Relaxed point defects in CaMgAl2Sn2N6 (Cm)

Each is one defect in a periodic cell, named by the atoms that it adds and removes. Nearby atoms may have rearranged, and its site needn't be the most stable one. Unless it was free, the lattice is the bulk crystal's, which may come from another functional.

Sn in place of one N atom (Al12Ca6Mg6N35Sn13, charge +1), loosely relaxed in r2SCAN:
72
Lattice="0 -10.195 0 -8.8741 -5.0975 -0.0339 -0.0036 0 -10.6259" pbc="T T T"
Al -6.965 -11.829 -10.591
Al -6.964 -8.555 -10.591
Al -0.999 -8.546 -10.58
Al -3.939 -6.802 -10.6
Al -3.939 -3.382 -10.605
Al -0.996 -1.64 -10.577
N -6.972 -11.814 -8.681
N -6.967 -8.578 -8.681
N -0.91 -8.511 -8.658
N -3.808 -7.034 -8.703
N -3.802 -3.144 -8.713
N -0.903 -1.673 -8.654
N -3.96 -10.193 -8.15
N -1.272 -5.09 -8.157
Mg -3.752 -5.088 -8.148
Sn -5.066 -11.918 -7.889
Mg -7.923 -10.195 -7.864
Sn -5.062 -8.467 -7.882
Sn -6.156 -5.126 -7.94
Sn -7.961 -13.4 -7.752
Mg -1.858 -10.187 -7.841
Sn -1.972 -7.052 -7.783
Sn -1.972 -3.132 -7.782
Sn -7.962 -7.012 -7.731
N -4.727 -5.095 -6.115
N -5.258 -12.231 -5.857
N -7.573 -10.196 -5.839
N -1.574 -10.194 -5.781
N -5.256 -8.153 -5.85
N -2.316 -7.15 -5.772
N -2.327 -3.035 -5.772
N -8.263 -13.114 -5.732
N -8.279 -7.292 -5.719
Ca -3.933 -10.199 -5.384
Al -4.118 -6.777 -5.331
Ca -0.977 -5.095 -5.336
Al -4.125 -3.413 -5.331
Al -7.002 -11.817 -5.244
Al -6.999 -8.578 -5.237
Al -1.118 -8.514 -5.185
Ca -7.227 -5.108 -5.167
Al -1.127 -1.679 -5.178
N -4.053 -6.809 -3.407
N -4.05 -3.38 -3.407
N -6.968 -11.928 -3.346
N -6.962 -8.463 -3.342
N -1.075 -8.459 -3.297
N -1.081 -1.731 -3.29
N -4.026 -10.196 -2.907
N -1.088 -5.099 -2.904
N -6.996 -5.102 -2.807
Mg -7.877 -10.193 -2.574
Sn -2.137 -6.843 -2.555
Sn -2.137 -3.354 -2.551
Sn -8.044 -13.494 -2.528
Sn -5.069 -11.951 -2.549
Mg -1.959 -10.189 -2.506
Sn -5.063 -8.438 -2.544
Sn -8.046 -6.902 -2.528
Mg -4.873 -5.093 -2.547
N -7.542 -10.191 -0.56
N -8.101 -13.246 -0.5
N -5.178 -12.251 -0.512
N -1.589 -10.191 -0.483
N -5.176 -8.127 -0.508
N -2.182 -7.182 -0.531
N -8.099 -7.135 -0.498
N -4.401 -5.092 -0.528
N -2.179 -3.003 -0.53
Ca -6.78 -5.098 -0.237
Ca -0.989 -5.098 -0.057
Ca -3.891 -10.198 -0.021

Sn in place of one N atom (Al12Ca6Mg6N35Sn13, charge +3), loosely relaxed in r2SCAN:
72
Lattice="0 -10.195 0 -8.8741 -5.0975 -0.0339 -0.0036 0 -10.6259" pbc="T T T"
Al -6.954 -11.845 -10.558
Ca -3.876 -10.175 -10.572
Al -6.963 -8.544 -10.578
Al -1.042 -8.528 -10.551
Al -3.989 -6.837 -10.638
Al -3.993 -3.374 -10.606
Al -1.037 -1.661 -10.557
N -3.965 -6.986 -8.759
Mg -4.957 -5.135 -8.824
N -6.956 -8.439 -8.663
N -3.97 -3.27 -8.693
N -6.947 -11.947 -8.646
N -1.037 -8.455 -8.624
N -1.021 -1.699 -8.631
N -6.935 -5.094 -8.192
N -0.953 -5.102 -8.211
N -4.026 -10.198 -8.089
Sn -2.031 -3.352 -7.969
Sn -8.006 -13.528 -7.86
Sn -5.056 -11.957 -7.859
Mg -7.79 -10.192 -7.887
Sn -5.064 -8.435 -7.871
Sn -7.993 -6.852 -7.86
Sn -2.091 -6.823 -7.911
Mg -1.937 -10.181 -7.826
Sn -3.819 -5.019 -6.393
N -7.407 -10.194 -5.853
N -8.154 -13.236 -5.813
N -5.205 -12.284 -5.802
N -1.655 -10.212 -5.779
N -5.219 -8.058 -5.823
N -8.175 -7.161 -5.822
N -2.252 -7.114 -5.784
N -2.311 -3.152 -5.819
Ca -4.003 -10.187 -5.417
Al -6.973 -8.522 -5.255
Ca -6.93 -5.102 -5.344
Ca -0.786 -5.129 -5.315
Al -6.964 -11.864 -5.246
Al -1.032 -8.569 -5.225
Al -1.049 -1.66 -5.229
Al -3.903 -7.184 -4.972
Al -3.937 -2.995 -4.908
N -6.966 -8.456 -3.363
N -6.957 -11.934 -3.346
N -1.045 -8.456 -3.334
N -1.062 -1.764 -3.336
N -4.007 -6.857 -3.191
N -4.003 -3.31 -3.131
N -4.026 -10.191 -2.946
N -6.987 -5.099 -2.877
N -1.044 -5.102 -2.877
Sn -8.025 -6.876 -2.559
Sn -8.02 -13.513 -2.545
Mg -7.846 -10.192 -2.544
Mg -1.948 -10.197 -2.544
Sn -5.105 -8.5 -2.473
Sn -2.041 -6.863 -2.486
Sn -5.105 -11.866 -2.43
Mg -4.927 -5.092 -2.421
Sn -2.036 -3.347 -2.444
N -8.155 -13.189 -0.513
N -7.466 -10.198 -0.535
N -1.561 -10.194 -0.504
N -5.186 -8.177 -0.485
N -8.162 -7.198 -0.532
N -2.207 -7.138 -0.478
N -5.163 -12.195 -0.435
N -2.199 -3.076 -0.426
N -4.663 -5.099 -0.309
Ca -7.106 -5.104 -0.141
Ca -0.873 -5.132 -0.028

Sn in place of one N atom (Al12Ca6Mg6N35Sn13, charge +5), loosely relaxed in r2SCAN:
72
Lattice="0 -10.195 0 -8.8741 -5.0975 -0.0339 -0.0036 0 -10.6259" pbc="T T T"
Al -6.961 -11.856 -10.562
Al -6.979 -8.534 -10.602
Al -3.979 -6.799 -10.604
Al -1.076 -1.672 -10.617
Ca -3.893 -10.145 -10.508
Al -3.996 -3.479 -10.501
Sn -8.012 -13.784 -8.715
N -1.138 -8.477 -8.725
N -6.898 -8.426 -8.7
N -3.968 -6.875 -8.675
N -1.041 -1.751 -8.692
N -4.005 -3.42 -8.601
N -6.984 -11.989 -8.457
Mg -7.945 -10.145 -8.543
N -6.938 -5.201 -8.247
N -3.966 -10.21 -8.083
N -1.075 -5.085 -8.143
Sn -4.965 -11.981 -7.861
Mg -1.846 -10.213 -7.883
Sn -8.037 -6.928 -7.897
Sn -5.045 -8.422 -7.834
Sn -2.08 -6.859 -7.839
Mg -4.869 -5.148 -7.847
Sn -2.101 -3.314 -7.826
Sn -7.511 -12.251 -6.17
N -1.345 -10.135 -5.859
N -8.18 -7.267 -5.873
N -5.18 -8.177 -5.801
N -2.194 -7.115 -5.793
N -4.606 -5.101 -5.795
N -2.352 -2.885 -5.826
N -5.34 -12.224 -5.748
Ca -3.657 -10.166 -5.584
N -7.42 -10.306 -5.534
Ca -6.91 -5.217 -5.422
Al -6.955 -8.506 -5.265
Al -4.013 -6.76 -5.259
Ca -0.988 -4.937 -5.311
Al -1.024 -1.662 -5.261
Al -1.153 -8.499 -5.177
Al -4.066 -3.443 -5.218
Al -6.089 -10.981 -4.392
N -3.978 -6.912 -3.371
N -1.069 -1.758 -3.374
N -4.472 -10.343 -3.327
N -6.996 -8.536 -3.347
N -0.967 -8.44 -3.315
N -4.007 -3.394 -3.315
N -6.897 -11.938 -2.997
N -6.963 -5.158 -2.905
N -1.071 -5.09 -2.854
Mg -1.917 -10.225 -2.614
Sn -5.079 -8.455 -2.58
Sn -8.053 -6.91 -2.591
Sn -2.094 -6.843 -2.556
Mg -4.851 -5.159 -2.609
Sn -7.965 -13.617 -2.466
Sn -2.104 -3.342 -2.521
Sn -4.947 -12.115 -2.264
Mg -7.953 -10.186 -2.336
N -1.666 -10.218 -0.602
N -8.19 -7.226 -0.573
N -4.467 -5.117 -0.551
N -5.202 -8.173 -0.547
N -2.229 -7.181 -0.55
N -2.296 -2.994 -0.51
N -8.082 -13.377 -0.309
N -5.155 -12.198 -0.255
N -7.682 -10.228 -0.23
Ca -6.71 -5.405 -0.2
Al -1.157 -8.57 -0.023
Ca -1.203 -5.076 -0.043

Sn in place of one N atom (Al12Ca6Mg6N35Sn13, charge -1), loosely relaxed in r2SCAN:
72
Lattice="0 -10.195 0 -8.8741 -5.0975 -0.0339 -0.0036 0 -10.6259" pbc="T T T"
Al -6.97 -11.853 -10.581
Ca -3.89 -10.193 -10.599
Al -6.972 -8.529 -10.581
Al -0.988 -8.543 -10.568
Al -3.986 -6.707 -10.574
Al -3.982 -3.477 -10.574
Al -0.992 -1.646 -10.57
N -6.985 -11.827 -8.666
N -6.985 -8.57 -8.669
N -1.03 -8.44 -8.654
N -1.048 -1.755 -8.658
N -3.947 -6.823 -8.641
Sn -6.568 -5.121 -8.588
N -3.929 -3.349 -8.648
N -4.008 -10.189 -8.144
N -1.069 -5.101 -8.139
Sn -5.075 -11.974 -7.878
Sn -5.08 -8.402 -7.873
Sn -8.047 -13.411 -7.773
Mg -7.856 -10.196 -7.828
Mg -1.888 -10.189 -7.849
Sn -8.069 -7.002 -7.769
Sn -2.063 -6.906 -7.85
Sn -2.058 -3.295 -7.841
Mg -4.361 -5.083 -7.514
N -5.195 -12.256 -5.83
N -7.517 -10.196 -5.813
N -1.604 -10.193 -5.797
N -5.198 -8.125 -5.825
N -2.244 -7.167 -5.814
N -2.247 -3.022 -5.809
N -8.208 -13.138 -5.716
N -8.219 -7.261 -5.711
Ca -6.889 -5.113 -5.454
N -4.464 -5.093 -5.493
Ca -3.936 -10.195 -5.376
Ca -0.976 -5.101 -5.329
Al -6.948 -11.83 -5.248
Al -6.95 -8.563 -5.245
Al -1.083 -8.528 -5.22
Al -3.981 -6.83 -5.189
Al -3.984 -3.357 -5.186
Al -1.087 -1.662 -5.216
N -6.923 -11.905 -3.351
N -6.921 -8.486 -3.349
N -1.099 -8.453 -3.319
N -3.969 -6.951 -3.316
N -3.968 -3.24 -3.314
N -1.104 -1.737 -3.315
N -7.004 -5.102 -3.033
Mg -4.801 -5.094 -2.851
N -1.072 -5.098 -2.863
N -4.025 -10.195 -2.847
Sn -8.043 -13.493 -2.668
Sn -8.045 -6.902 -2.668
Mg -7.856 -10.193 -2.564
Sn -5.061 -11.929 -2.459
Mg -1.955 -10.19 -2.509
Sn -5.06 -8.458 -2.459
Sn -2.103 -6.854 -2.46
Sn -2.103 -3.341 -2.46
N -4.407 -5.092 -0.744
N -8.134 -13.2 -0.626
N -7.487 -10.191 -0.56
N -8.136 -7.179 -0.626
Ca -6.794 -5.098 -0.645
N -1.584 -10.19 -0.487
N -5.17 -12.262 -0.434
N -5.172 -8.116 -0.435
N -2.197 -7.159 -0.441
N -2.196 -3.028 -0.443
Ca -0.927 -5.101 -0.013

Sn in place of one N atom (Al12Ca6Mg6N35Sn13, charge +2, atomic moments summing to 0.6 μB), loosely relaxed in r2SCAN:
72
Lattice="0 -10.195 0 -8.8741 -5.0975 -0.0339 -0.0036 0 -10.6259" pbc="T T T"
Ca -3.852 -10.134 -10.595
Al -6.965 -8.565 -10.582
Al -3.994 -3.354 -10.599
Al -1.042 -1.696 -10.55
Al -6.945 -11.835 -10.539
Al -1.018 -8.528 -10.536
N -3.97 -6.962 -8.76
Mg -4.975 -5.118 -8.832
N -6.958 -8.478 -8.664
N -3.99 -3.244 -8.677
N -6.927 -11.924 -8.622
N -1.006 -8.425 -8.626
N -1.033 -1.762 -8.638
N -6.987 -5.128 -8.283
N -1.046 -5.126 -8.163
N -3.962 -10.15 -8.143
Sn -7.97 -13.534 -7.854
Mg -7.856 -10.201 -7.85
Mg -1.869 -10.188 -7.866
Sn -5.066 -8.429 -7.864
Sn -8.005 -6.883 -7.869
Sn -2.08 -3.363 -7.897
Sn -5.033 -11.877 -7.811
Sn -2.134 -6.868 -7.816
Sn -4.205 -4.924 -6.274
N -8.034 -13.268 -5.802
N -1.471 -10.279 -5.834
N -7.592 -10.19 -5.816
N -5.214 -8.079 -5.811
N -2.15 -7.377 -5.785
N -8.168 -7.224 -5.844
N -2.367 -3.113 -5.796
N -5.157 -11.902 -5.744
Ca -3.778 -10.05 -5.408
Al -6.987 -8.568 -5.261
Ca -7.045 -5.172 -5.298
Ca -0.971 -5.181 -5.349
Al -6.961 -11.797 -5.236
Al -0.91 -8.643 -5.23
Al -1.028 -1.738 -5.24
Al -3.824 -7.104 -5.096
Al -4.044 -2.894 -4.963
N -6.953 -8.47 -3.362
N -6.941 -11.918 -3.33
N -0.988 -8.503 -3.326
N -3.975 -6.844 -3.268
N -1.051 -1.788 -3.338
N -4.026 -3.276 -3.17
N -3.975 -10.163 -2.917
N -1.069 -5.12 -2.894
N -6.983 -5.124 -2.845
Mg -7.873 -10.193 -2.556
Sn -7.976 -13.509 -2.526
Mg -1.903 -10.217 -2.509
Sn -5.074 -8.463 -2.517
Sn -8.022 -6.909 -2.545
Sn -2.028 -6.904 -2.517
Mg -4.911 -5.083 -2.457
Sn -2.068 -3.366 -2.476
Sn -5.086 -11.829 -2.429
N -8.126 -13.2 -0.497
N -7.509 -10.21 -0.53
N -1.526 -10.207 -0.475
N -5.199 -8.156 -0.515
N -8.168 -7.225 -0.525
N -2.213 -7.175 -0.507
N -2.21 -3.083 -0.457
N -5.15 -12.16 -0.429
N -4.648 -5.085 -0.323
Ca -7.108 -5.135 -0.158
Al -3.982 -6.831 -0.016
Ca -0.922 -5.148 -0.005

Sn in place of one N atom (Al12Ca6Mg6N35Sn13, charge +4, atomic moments summing to 0.6 μB), loosely relaxed in r2SCAN:
72
Lattice="0 -10.195 0 -8.8741 -5.0975 -0.0339 -0.0036 0 -10.6259" pbc="T T T"
Al -6.937 -11.849 -10.619
Al -6.982 -8.523 -10.618
Al -4.004 -6.794 -10.601
Al -1.072 -1.68 -10.607
Ca -3.895 -10.136 -10.477
Al -3.991 -3.464 -10.511
N -6.865 -11.924 -8.717
N -1.106 -8.474 -8.736
N -6.909 -8.432 -8.71
N -3.984 -6.877 -8.676
N -1.05 -1.764 -8.691
N -4.015 -3.387 -8.606
Mg -7.917 -10.184 -8.504
Sn -7.979 -13.633 -8.403
N -6.95 -5.191 -8.246
N -1.079 -5.102 -8.133
N -3.962 -10.203 -8.044
Mg -1.824 -10.211 -7.899
Sn -8.041 -6.919 -7.915
Sn -2.087 -6.884 -7.855
Mg -4.874 -5.136 -7.871
Sn -5.019 -11.963 -7.845
Sn -5.062 -8.422 -7.837
Sn -2.113 -3.324 -7.838
N -1.328 -10.149 -5.863
N -8.2 -7.297 -5.895
Sn -7.607 -12.385 -5.849
N -5.21 -8.166 -5.8
N -2.208 -7.169 -5.804
N -4.588 -5.11 -5.82
N -2.346 -2.908 -5.829
N -5.361 -12.252 -5.738
Ca -3.635 -10.103 -5.601
N -7.428 -10.339 -5.539
Ca -6.888 -5.292 -5.413
Al -6.983 -8.527 -5.269
Al -4.016 -6.764 -5.264
Ca -1.002 -4.963 -5.343
Al -1.028 -1.679 -5.261
Al -4.059 -3.455 -5.231
Al -1.153 -8.529 -5.125
Al -6.031 -10.948 -4.431
N -4.466 -10.326 -3.371
N -7.009 -8.502 -3.353
N -4.001 -6.902 -3.373
N -1.069 -1.768 -3.366
N -1.028 -8.473 -3.269
N -3.985 -3.421 -3.332
N -6.868 -11.922 -3.052
N -6.972 -5.134 -2.939
N -1.073 -5.126 -2.882
Mg -1.905 -10.243 -2.574
Sn -5.089 -8.459 -2.587
Sn -8.046 -6.876 -2.571
Mg -4.877 -5.155 -2.582
Sn -7.978 -13.586 -2.488
Sn -2.122 -6.86 -2.533
Sn -2.086 -3.373 -2.521
Mg -7.943 -10.186 -2.384
Sn -4.915 -12.113 -2.317
N -1.675 -10.228 -0.571
N -5.197 -8.187 -0.556
N -8.167 -7.173 -0.551
N -2.248 -7.196 -0.526
N -4.506 -5.11 -0.531
N -2.258 -3.038 -0.504
N -8.095 -13.333 -0.391
N -5.108 -12.179 -0.335
N -7.675 -10.202 -0.306
Ca -6.793 -5.262 -0.128
Al -1.1 -8.572 -0.02
Ca -1.165 -5.115 -0.037

Sn in place of one Ca atom (Al12Ca5Mg6N36Sn13, charge +2), relaxed in r2SCAN:
72
Lattice="0 -10.195 0 -8.8741 -5.0975 -0.0339 -0.0036 0 -10.6259" pbc="T T T"
Al -6.906 -11.845 -10.572
Al -6.9 -8.542 -10.57
Al -4.015 -6.801 -10.551
Ca -0.948 -5.094 -10.618
Al -4.015 -3.395 -10.551
Al -1.055 -8.557 -10.545
Al -1.054 -1.632 -10.547
N -6.932 -11.933 -8.672
N -6.929 -8.457 -8.672
N -1.025 -8.443 -8.65
N -3.984 -6.847 -8.657
N -3.985 -3.349 -8.657
N -1.024 -1.749 -8.651
N -6.99 -5.096 -8.481
N -4.004 -10.197 -8.198
N -1.05 -5.096 -8.172
Sn -8.003 -13.508 -7.875
Mg -7.836 -10.193 -7.867
Sn -8 -6.88 -7.879
Mg -4.874 -5.097 -7.892
Sn -5.034 -11.95 -7.826
Mg -1.924 -10.193 -7.846
Sn -5.033 -8.442 -7.825
Sn -2.085 -6.854 -7.821
Sn -2.087 -3.337 -7.821
N -4.563 -5.096 -5.852
N -8.101 -13.266 -5.84
N -5.162 -12.252 -5.796
N -7.495 -10.192 -5.832
N -1.574 -10.192 -5.814
N -5.161 -8.135 -5.795
N -2.202 -7.15 -5.788
N -8.098 -7.118 -5.842
N -2.205 -3.035 -5.787
Ca -3.891 -10.201 -5.363
Ca -0.939 -5.099 -5.354
Al -6.936 -11.852 -5.28
Al -6.935 -8.534 -5.278
Al -1.021 -8.539 -5.258
Al -3.984 -6.749 -5.264
Ca -6.843 -5.099 -5.322
Al -3.986 -3.446 -5.263
Al -1.019 -1.65 -5.26
N -6.945 -11.94 -3.348
N -1.013 -8.45 -3.325
N -6.941 -8.445 -3.347
N -3.986 -6.815 -3.33
N -3.987 -3.38 -3.33
N -1.009 -1.738 -3.325
N -4 -10.199 -2.9
N -6.955 -5.095 -2.872
N -1.037 -5.094 -2.883
Sn -7.989 -13.536 -2.585
Sn -5.027 -11.952 -2.559
Mg -7.839 -10.191 -2.584
Mg -1.928 -10.192 -2.554
Sn -5.024 -8.44 -2.558
Sn -7.983 -6.849 -2.581
Mg -4.899 -5.097 -2.565
Sn -2.072 -6.845 -2.549
Sn -2.073 -3.34 -2.55
N -8.002 -13.434 -0.466
N -5.161 -12.238 -0.522
N -7.518 -10.191 -0.525
N -1.6 -10.191 -0.514
N -5.153 -8.158 -0.52
N -2.196 -7.105 -0.491
N -7.994 -6.949 -0.463
N -2.206 -3.065 -0.495
N -4.787 -5.099 -0.422
Ca -3.91 -10.206 -0.041
Sn -6.878 -5.096 -0.034

Sn in place of one Ca atom (Al12Ca5Mg6N36Sn13, charge +1, atomic moments summing to 0.7 μB), relaxed in r2SCAN:
72
Lattice="0 -10.195 0 -8.8741 -5.0975 -0.0339 -0.0036 0 -10.6259" pbc="T T T"
Al -6.915 -11.841 -10.581
Al -6.913 -8.546 -10.58
Al -1.052 -8.548 -10.559
Al -4.003 -6.793 -10.557
Sn -6.858 -5.096 -10.59
Al -4.003 -3.403 -10.558
Al -1.05 -1.643 -10.56
N -6.935 -11.929 -8.674
N -6.932 -8.458 -8.674
N -1.026 -8.444 -8.656
N -3.981 -6.848 -8.656
N -3.981 -3.346 -8.658
N -1.026 -1.748 -8.655
N -6.971 -5.098 -8.307
N -4.003 -10.197 -8.186
N -1.046 -5.097 -8.17
Sn -8.008 -13.503 -7.864
Mg -7.833 -10.191 -7.87
Mg -1.918 -10.192 -7.853
Sn -8.008 -6.885 -7.864
Mg -4.853 -5.095 -7.878
Sn -5.039 -11.952 -7.831
Sn -5.037 -8.439 -7.83
Sn -2.082 -6.857 -7.826
Sn -2.083 -3.335 -7.825
N -8.118 -13.235 -5.831
N -5.163 -12.255 -5.801
N -7.486 -10.191 -5.837
N -1.57 -10.192 -5.822
N -5.163 -8.128 -5.801
N -2.207 -7.155 -5.793
N -8.116 -7.147 -5.83
N -4.535 -5.095 -5.845
N -2.208 -3.031 -5.793
Ca -3.89 -10.2 -5.365
Ca -6.85 -5.1 -5.389
Ca -0.935 -5.1 -5.353
Al -6.935 -11.849 -5.272
Al -6.934 -8.536 -5.27
Al -1.025 -8.539 -5.254
Al -3.981 -6.75 -5.257
Al -3.982 -3.442 -5.257
Al -1.023 -1.651 -5.253
N -6.941 -11.938 -3.349
N -1.021 -8.454 -3.329
N -6.938 -8.448 -3.349
N -3.987 -6.822 -3.328
N -3.986 -3.372 -3.33
N -1.02 -1.737 -3.328
N -6.968 -5.096 -2.997
N -3.999 -10.197 -2.897
N -1.038 -5.096 -2.88
Sn -7.984 -13.549 -2.577
Mg -7.836 -10.191 -2.575
Sn -7.983 -6.838 -2.575
Mg -4.922 -5.095 -2.571
Sn -5.033 -11.952 -2.549
Mg -1.926 -10.192 -2.545
Sn -5.03 -8.44 -2.548
Sn -2.071 -6.852 -2.539
Sn -2.072 -3.338 -2.539
N -8.074 -13.304 -0.503
N -5.154 -12.233 -0.509
N -7.506 -10.192 -0.529
N -1.607 -10.194 -0.505
N -5.151 -8.159 -0.507
N -8.067 -7.073 -0.5
N -2.203 -7.116 -0.492
N -4.678 -5.097 -0.458
N -2.207 -3.065 -0.493
Ca -3.908 -10.203 -0.039
Ca -0.929 -5.098 -0.01

Sn in place of one Al atom (Al23Ca12Mg12N72Sn25, charge +1), relaxed in r2SCAN:
144
Lattice="-5.9178 -10.195 -5.3355 -5.9178 10.195 -5.3355 11.8303 0 -5.2678" pbc="T T T"
N -1.021 -1.75 -13.962
N -1.007 1.751 -13.956
N 1.93 -3.363 -13.945
N 1.95 3.35 -13.943
N -3.982 -0.034 -13.539
N 1.899 -0.013 -13.49
Mg -1.895 0 -13.186
Sn 0.87 -1.778 -13.126
Sn 0.887 1.759 -13.121
N -7.639 -0.127 -11.224
N -1.536 0.012 -11.152
N -5.02 1.994 -11.182
N 3.714 -7.162 -11.087
N 1.389 -5.104 -11.116
N -2.232 -3.001 -11.11
N 3.7 -3.027 -11.088
N 0.744 -2.079 -11.095
N -5.188 -2.045 -11.127
N 4.3 0.007 -11.056
N 0.773 2.062 -11.088
N -2.175 3.057 -11.104
N 1.39 5.092 -11.124
N 3.688 7.168 -11.085
N 3.726 3.062 -11.041
Ca -0.93 -5.057 -10.679
Ca -9.94 -0.057 -10.689
Ca -3.818 -0.064 -10.667
Ca -0.922 5.112 -10.655
Al 1.943 -6.759 -10.552
Ca 4.945 -5.084 -10.632
Al -4.001 -3.43 -10.574
Al -6.963 -1.726 -10.574
Al -1.016 -1.649 -10.565
Ca 1.987 -0.013 -10.608
Sn -6.954 1.642 -10.594
Al -1.003 1.667 -10.56
Al -3.941 3.443 -10.567
Ca 4.976 5.126 -10.595
Al 4.905 -8.529 -10.538
Al 1.935 -3.446 -10.545
Al 4.874 -1.65 -10.517
Al 4.886 1.655 -10.503
Al 1.941 3.445 -10.527
Al 1.922 6.752 -10.547
Al 4.89 8.524 -10.541
N -3.993 -6.825 -8.655
N -4.004 -3.346 -8.657
N -6.955 -1.727 -8.661
N -3.985 6.815 -8.653
N -1.02 -8.453 -8.605
N 1.96 -6.825 -8.635
N 1.935 -3.359 -8.629
N 7.84 -3.355 -8.611
N -1.027 -1.723 -8.649
N 4.885 -1.736 -8.602
N -1.02 1.738 -8.643
N 4.893 1.74 -8.586
N -3.986 3.341 -8.65
N 7.849 3.347 -8.589
N 1.942 3.356 -8.613
N 1.927 6.829 -8.63
N -1.033 8.43 -8.644
N -6.944 1.73 -8.521
N -6.967 -5.094 -8.211
N 4.877 -5.089 -8.165
N -1.034 -5.049 -8.214
N -3.996 -0.007 -8.201
N -6.966 5.113 -8.205
N -1.04 5.085 -8.191
N 1.903 -0.006 -8.142
N 7.838 -0.006 -8.114
N 4.87 5.109 -8.129
Sn 0.932 -8.454 -7.909
Sn -2.072 -6.8 -7.913
Mg -4.894 -5.087 -7.857
Sn -8.003 -3.339 -7.853
Sn -2.101 -3.306 -7.852
Sn 3.859 -6.854 -7.806
Mg 1.045 -5.099 -7.843
Mg 6.952 -5.097 -7.821
Sn 3.833 -3.336 -7.805
Sn -5.051 -1.754 -7.835
Sn 0.868 -1.774 -7.818
Sn 6.787 -1.768 -7.791
Mg -7.874 -0.028 -7.799
Mg -1.91 0.007 -7.835
Mg 3.988 0.001 -7.804
Sn -4.995 1.751 -7.78
Sn 0.875 1.765 -7.813
Sn 6.796 1.756 -7.773
Sn -2.075 3.331 -7.833
Sn 3.842 3.341 -7.787
Sn -8.009 3.38 -7.792
Mg -4.885 5.082 -7.848
Mg 1.039 5.093 -7.832
Mg 6.96 5.092 -7.812
Sn -2.084 6.834 -7.832
Sn 3.823 6.871 -7.806
Sn 0.869 8.421 -7.832
N -2.229 -6.996 -5.853
N -5.146 -8.131 -5.812
N -4.578 -5.077 -5.819
N 1.373 -5.121 -5.803
N -2.242 -3.008 -5.818
N 3.697 -3.045 -5.773
N 0.728 -2.098 -5.787
N 6.649 -2.069 -5.759
N -5.185 -2.039 -5.8
N -1.567 0.006 -5.807
N 4.31 0.002 -5.755
N 10.295 0 -5.769
N -5.156 2.025 -5.76
N 0.748 2.073 -5.781
N -2.218 3.026 -5.8
N -4.553 5.069 -5.814
N 1.378 5.106 -5.802
N -2.21 7.1 -5.792
N -5.182 8.085 -5.831
N 6.674 2.04 -5.731
N 3.72 3.055 -5.746
Ca 1.979 -0.012 -5.353
Al -4.016 -6.721 -5.255
Ca -0.932 -4.99 -5.338
Al -4.007 -3.424 -5.261
Al -1.036 -1.656 -5.251
Ca -3.878 -0.024 -5.313
Ca 7.963 -0.033 -5.333
Ca -0.938 5.06 -5.34
Al -3.988 6.723 -5.258
Al 1.932 -3.46 -5.236
Al 4.877 -1.664 -5.222
Al -1.023 1.663 -5.242
Al 4.888 1.657 -5.209
Al -3.984 3.424 -5.235
Al 1.933 3.45 -5.237
N -1.035 -1.75 -3.336
N -1.021 1.749 -3.326
N 1.876 -0.012 -2.892
Mg 3.947 -0.03 -2.609
Sn -2.097 -3.327 -2.512
Sn 0.866 -1.786 -2.528
Mg -1.9 0.002 -2.535
Sn 0.881 1.764 -2.514
Sn -2.076 3.339 -2.514
